Relaxed structures: GaAs0.5P0.5/In0.1875Ga0.8125As0.8125P0.1875 on GaAs0.5P0.5(001)

Each layer is strained to the substrate's lattice, and an alloy is one quasirandom cell.

Bulk In0.1875Ga0.8125As0.8125P0.1875, strained in its (001) plane (13 As, 13 Ga, 3 In and 3 P atoms), relaxed in r2SCAN+rVV10:
32
Lattice="7.839 0 0 0 7.839 0 0 0 11.6587" pbc="T T T"
Ga 3.933 3.911 0.741
In 7.835 3.921 0.71
Ga 3.96 0.009 0.787
In 7.793 0 0.765
As 2.05 0.008 2.259
P 5.779 0.008 2.265
As 2.039 3.908 2.284
As 5.804 3.909 2.285
Ga 5.829 5.936 3.633
Ga 1.955 1.932 3.721
Ga 5.869 1.899 3.674
Ga 2.004 5.9 3.683
P 7.818 1.85 5.021
As 7.821 5.979 5.02
As 3.929 1.948 5.148
As 3.934 5.892 5.15
Ga 7.793 0.037 6.545
In 7.833 3.876 6.51
Ga 3.961 0.004 6.591
Ga 3.932 3.919 6.555
As 1.966 0.008 7.97
P 5.869 0.009 7.97
As 2.057 3.916 8.065
As 5.788 3.918 8.068
Ga 5.827 1.897 9.405
Ga 2.013 5.911 9.447
Ga 5.834 5.948 9.398
Ga 2.019 1.932 9.455
As 7.828 1.94 10.746
As 7.828 5.901 10.747
As 3.94 1.931 10.959
As 3.939 5.909 10.962

A superlattice of the two layers (33 As, 43 Ga, 5 In and 15 P atoms), relaxed in r2SCAN:
96
Lattice="7.839 0 0 0 7.839 0 0 0 34.1013" pbc="T T T"
Ga 0.002 0.034 0.6
Ga 0.027 3.89 0.627
Ga 3.911 0.007 0.68
Ga 3.89 3.917 0.702
P 1.944 3.92 2.029
As 1.939 0.001 2.067
As 5.892 0 2.064
As 5.892 3.919 2.068
Ga 1.951 2.021 3.423
Ga 1.979 5.821 3.439
Ga 5.884 1.959 3.485
Ga 5.851 5.879 3.5
P 3.897 5.861 4.833
As 0.017 1.978 4.884
As 3.899 1.975 4.869
As 0.014 5.862 4.875
Ga 3.866 7.78 6.215
Ga 0 3.925 6.326
Ga 3.913 3.976 6.264
Ga 0.056 7.836 6.275
P 1.971 3.935 7.624
P 5.863 3.938 7.623
P 1.976 7.821 7.626
As 5.866 7.824 7.621
Ga 2.002 1.961 8.932
Ga 5.834 2.012 8.979
Ga 5.884 5.83 9.026
Ga 1.958 5.875 8.98
P 3.902 1.977 10.317
P 0.018 5.86 10.35
P 3.905 5.863 10.315
As 0.015 1.972 10.355
Ga 3.919 7.836 11.608
Ga 3.866 3.923 11.666
Ga 0.002 7.781 11.716
Ga 0.063 3.971 11.765
P 2.01 3.938 13.115
As 5.84 3.936 13.078
As 2.01 7.82 13.087
As 5.832 7.816 13.087
Ga 2.009 1.993 14.453
Ga 5.839 1.964 14.476
Ga 2.066 5.846 14.519
Ga 5.778 5.866 14.541
As 0.008 1.956 15.788
As 0.005 5.879 15.785
As 3.92 1.967 15.974
P 3.919 5.867 16.014
In 0.006 3.922 17.418
Ga 3.916 3.944 17.415
Ga 3.95 7.809 17.391
In 7.804 7.833 17.435
As 2.067 0 18.907
P 5.763 -0.001 18.891
As 5.79 3.912 18.947
As 2.047 3.912 18.973
Ga 5.857 1.889 20.309
Ga 2.005 5.907 20.346
Ga 5.822 5.942 20.281
Ga 1.964 1.922 20.374
P 7.813 1.844 21.653
As 7.815 5.982 21.665
As 3.932 1.942 21.798
As 3.935 5.896 21.803
In 7.831 3.872 23.144
Ga 3.96 0.003 23.237
Ga 7.79 0.038 23.182
Ga 3.934 3.917 23.196
As 1.963 0.009 24.603
P 5.87 0.01 24.602
As 2.057 3.916 24.7
As 5.788 3.917 24.705
Ga 5.828 1.892 26.032
Ga 5.833 5.954 26.025
Ga 2.02 1.929 26.084
Ga 2.015 5.915 26.077
As 7.826 1.933 27.366
As 7.826 5.912 27.365
As 3.944 1.919 27.583
As 3.943 5.925 27.591
In 7.791 0.002 29.048
Ga 3.94 3.911 28.992
In 7.828 3.924 28.965
Ga 3.966 0.015 29.1
As 2.043 3.907 30.508
As 5.802 3.911 30.535
As 2.033 0.012 30.554
P 5.801 0.014 30.577
Ga 1.992 5.869 31.927
Ga 5.842 5.912 31.91
Ga 5.892 1.933 31.958
Ga 1.939 1.969 31.975
P 7.836 1.967 33.328
As 7.836 5.875 33.304
As 3.917 1.967 33.378
As 3.918 5.878 33.382
